Relaxed structures from a DFT study of these cases:
- Pt (Fm-3m)
- pseudomorphic Pt on Rh(111)

They can include metastable forms and reference structures, such as a clean host or a free molecule. Learned potentials proposed many of the starting structures, and made any amorphous part.

Whole layers (PtRh8, net moment 0.3 μB), relaxed in r2SCAN+rVV10 with the first 2 atoms held:
9
Lattice="2.6787 0 0 1.3393 2.3198 0 0 0 37.3" pbc="T T F"
Rh 1.339 0.773 2
Rh 2.679 1.547 4.187
Rh 0 0 6.351
Rh 1.34 0.773 8.549
Rh 2.679 1.546 10.737
Rh 1.34 2.319 12.927
Rh 1.341 0.772 15.113
Rh 2.68 1.546 17.253
Pt 1.341 2.318 19.547

Whole layers (PtRh8, net moment 0.3 μB), relaxed in r2SCAN+rVV10 with the first 2 atoms held:
9
Lattice="2.6787 0 0 1.3393 2.3198 0 0 0 37.3" pbc="T T F"
Rh 1.339 0.773 2
Rh 2.679 1.547 4.187
Rh 0 0 6.351
Rh 1.34 0.773 8.549
Rh 2.679 1.546 10.735
Rh 1.34 2.319 12.926
Rh 1.34 0.773 15.111
Rh 2.679 1.546 17.259
Pt 1.338 0.774 19.573

Whole layers (PtRh8), relaxed in PBEsol with the first 2 atoms held:
9
Lattice="2.673 0 0 1.3365 2.3149 0 0 0 37.2213" pbc="T T F"
Rh 1.337 0.772 1.996
Rh 2.673 1.543 4.178
Rh 0 0 6.339
Rh 1.336 0.772 8.532
Rh 2.673 1.543 10.716
Rh 2.673 0 12.902
Rh 1.336 0.772 15.085
Rh 2.672 1.544 17.224
Pt 2.672 0 19.505

Whole layers (PtRh8), relaxed in rev-vdW-DF2 with the first 2 atoms held:
9
Lattice="2.6953 0 0 1.3476 2.3342 0 0 0 37.5313" pbc="T T F"
Rh 1.348 0.778 2.012
Rh 2.695 1.556 4.213
Rh 0 0 6.391
Rh 1.347 0.778 8.602
Rh 2.695 1.556 10.805
Rh 2.695 0 13.008
Rh 1.347 0.778 15.209
Rh 2.695 1.556 17.364
Pt 2.695 0 19.669

Whole layers (PtRh8), relaxed in RPBE with the first 2 atoms held:
9
Lattice="2.725 0 0 1.3625 2.36 0 0 0 37.946" pbc="T T F"
Rh 1.363 0.787 2.035
Rh 2.725 1.573 4.26
Rh 0 0 6.46
Rh 1.363 0.787 8.696
Rh 2.725 1.573 10.923
Rh 2.725 0 13.151
Rh 1.362 0.787 15.376
Rh 2.725 1.574 17.552
Pt 2.725 0 19.883

Whole layers (Pt2Rh8, net moment 0.3 μB), relaxed in r2SCAN+rVV10 with the first 2 atoms held:
10
Lattice="2.6787 0 0 1.3393 2.3198 0 0 0 37.3" pbc="T T F"
Rh 1.339 0.773 2
Rh 2.679 1.547 4.187
Rh 0 0 6.354
Rh 1.339 0.773 8.552
Rh 2.678 1.547 10.739
Rh 2.678 0.001 12.931
Rh 1.338 0.775 15.118
Rh 2.677 1.549 17.271
Pt 2.675 0.004 19.53
Pt 1.333 0.78 21.921

Whole layers (Pt2Rh8, net moment 0.4 μB), relaxed in r2SCAN+rVV10 with the first 2 atoms held:
10
Lattice="2.6787 0 0 1.3393 2.3198 0 0 0 37.3" pbc="T T F"
Rh 1.339 0.773 2
Rh 2.679 1.547 4.187
Rh 4.016 2.319 6.354
Rh 1.335 0.771 8.552
Rh 2.673 1.544 10.739
Rh 4.011 2.317 12.929
Rh 1.331 0.77 15.119
Rh 2.671 1.543 17.27
Pt 4.011 2.316 19.54
Pt 2.682 1.547 21.951

Whole layers (Pt2Rh8), relaxed in PBEsol with the first 2 atoms held:
10
Lattice="2.673 0 0 1.3365 2.3149 0 0 0 37.2213" pbc="T T F"
Rh 1.337 0.772 1.996
Rh 2.673 1.543 4.178
Rh 2.673 0 6.339
Rh 1.336 0.772 8.532
Rh 2.672 1.544 10.715
Rh 2.672 0.001 12.902
Rh 1.335 0.773 15.085
Rh 2.671 1.545 17.236
Pt 2.671 0.003 19.488
Pt 1.334 0.775 21.864

Whole layers (Pt2Rh8), relaxed in rev-vdW-DF2 with the first 2 atoms held:
10
Lattice="2.6953 0 0 1.3476 2.3342 0 0 0 37.5313" pbc="T T F"
Rh 1.348 0.778 2.012
Rh 2.695 1.556 4.213
Rh 1.348 2.333 6.392
Rh 1.35 0.776 8.603
Rh 2.698 1.554 10.804
Rh 1.351 2.331 13.009
Rh 1.352 0.774 15.209
Rh 2.7 1.552 17.378
Pt 1.354 2.329 19.652
Pt 1.355 0.772 22.058

Whole layers (Pt2Rh8), relaxed in RPBE with the first 2 atoms held:
10
Lattice="2.725 0 0 1.3625 2.36 0 0 0 37.946" pbc="T T F"
Rh 1.363 0.787 2.035
Rh 2.725 1.573 4.26
Rh 0 0 6.46
Rh 1.362 0.787 8.697
Rh 2.725 1.574 10.922
Rh 2.725 0 13.152
Rh 1.363 0.787 15.377
Rh 2.725 1.573 17.568
Pt 1.363 2.36 19.863
Pt 1.361 0.788 22.292

Whole layers (Pt3Rh8, net moment 0.3 μB), relaxed in r2SCAN+rVV10 with the first 2 atoms held:
11
Lattice="2.6787 0 0 1.3393 2.3198 0 0 0 37.3" pbc="T T F"
Rh 1.339 0.773 2
Rh 2.679 1.547 4.187
Rh 1.339 2.319 6.354
Rh 1.339 0.772 8.551
Rh 2.679 1.545 10.74
Rh 1.339 2.318 12.93
Rh 1.339 0.771 15.115
Rh 2.679 1.544 17.274
Pt 1.339 2.316 19.543
Pt 1.336 0.765 21.917
Pt 2.673 1.532 24.302

Whole layers (Pt3Rh8), relaxed in PBEsol with the first 2 atoms held:
11
Lattice="2.673 0 0 1.3365 2.3149 0 0 0 37.2213" pbc="T T F"
Rh 1.337 0.772 1.996
Rh 2.673 1.543 4.178
Rh 0.001 0.001 6.339
Rh 1.338 0.775 8.532
Rh 2.675 1.548 10.715
Rh 2.675 0.005 12.901
Rh 1.339 0.778 15.081
Rh 2.676 1.55 17.238
Pt 2.676 0.008 19.497
Pt 1.34 0.78 21.861
Pt 2.676 1.551 24.233

Whole layers (Pt3Rh8), relaxed in rev-vdW-DF2 with the first 2 atoms held:
11
Lattice="2.6953 0 0 1.3476 2.3342 0 0 0 37.5313" pbc="T T F"
Rh 1.348 0.778 2.012
Rh 2.695 1.556 4.213
Rh 2.696 0.004 6.392
Rh 1.348 0.786 8.603
Rh 2.696 1.569 10.805
Rh 2.697 0.016 13.008
Rh 1.349 0.797 15.207
Rh 2.697 1.577 17.381
Pt 2.698 0.026 19.662
Pt 1.352 0.814 22.053
Pt 2.702 1.601 24.454

Whole layers (Pt3Rh8), relaxed in RPBE with the first 2 atoms held:
11
Lattice="2.725 0 0 1.3625 2.36 0 0 0 37.946" pbc="T T F"
Rh 1.363 0.787 2.035
Rh 2.725 1.573 4.26
Rh 0 0 6.459
Rh 1.363 0.787 8.696
Rh 2.725 1.574 10.922
Rh 0 0.001 13.15
Rh 1.363 0.787 15.374
Rh 2.725 1.574 17.57
Pt 0 0.001 19.874
Pt 1.364 0.788 22.287
Pt 2.73 1.577 24.711

Whole layers (PtRh8, net moment 0.5 μB), relaxed in r2SCAN+rVV10 with the first 2 atoms held:
9
Lattice="2.6787 0 0 1.3393 2.3198 0 0 0 37.3" pbc="T T F"
Rh 1.339 0.773 2
Rh 2.679 1.547 4.187
Rh 0.001 0 6.355
Rh 1.341 0.773 8.552
Rh 2.681 1.546 10.742
Rh 1.343 2.319 12.927
Rh 1.344 0.773 15.092
Pt 2.684 1.546 17.371
Rh 1.345 2.319 19.627

Whole layers (PtRh8, net moment 0.6 μB), relaxed in r2SCAN+rVV10 with the first 2 atoms held:
9
Lattice="2.6787 0 0 1.3393 2.3198 0 0 0 37.3" pbc="T T F"
Rh 1.339 0.773 2
Rh 2.679 1.547 4.187
Rh 0 0 6.355
Rh 1.339 0.773 8.552
Rh 2.679 1.546 10.742
Rh 1.339 2.319 12.926
Rh 1.339 0.773 15.087
Pt 2.678 1.546 17.38
Rh 1.339 0.773 19.658

Whole layers (PtRh8), relaxed in PBEsol with the first 2 atoms held:
9
Lattice="2.673 0 0 1.3365 2.3149 0 0 0 37.2213" pbc="T T F"
Rh 1.337 0.772 1.996
Rh 2.673 1.543 4.178
Rh 0 0 6.34
Rh 1.337 0.772 8.532
Rh 2.674 1.543 10.718
Rh 0.002 0 12.899
Rh 1.339 0.771 15.064
Pt 2.676 1.543 17.32
Rh 0.003 0 19.554

Whole layers (PtRh8), relaxed in rev-vdW-DF2 with the first 2 atoms held:
9
Lattice="2.6953 0 0 1.3476 2.3342 0 0 0 37.5313" pbc="T T F"
Rh 1.348 0.778 2.012
Rh 2.695 1.556 4.213
Rh 0 0 6.392
Rh 1.348 0.778 8.603
Rh 2.696 1.556 10.807
Rh 0.001 0 13.005
Rh 1.349 0.778 15.188
Pt 2.697 1.556 17.466
Rh 0.002 0 19.725

Whole layers (PtRh8, net moment 0.5 μB), relaxed in RPBE with the first 2 atoms held:
9
Lattice="2.725 0 0 1.3625 2.36 0 0 0 37.946" pbc="T T F"
Rh 1.363 0.787 2.035
Rh 2.725 1.573 4.26
Rh 0 0 6.461
Rh 1.363 0.787 8.697
Rh 2.726 1.573 10.925
Rh 0.001 0 13.148
Rh 1.364 0.786 15.352
Pt 2.728 1.573 17.657
Rh 0.003 0 19.94
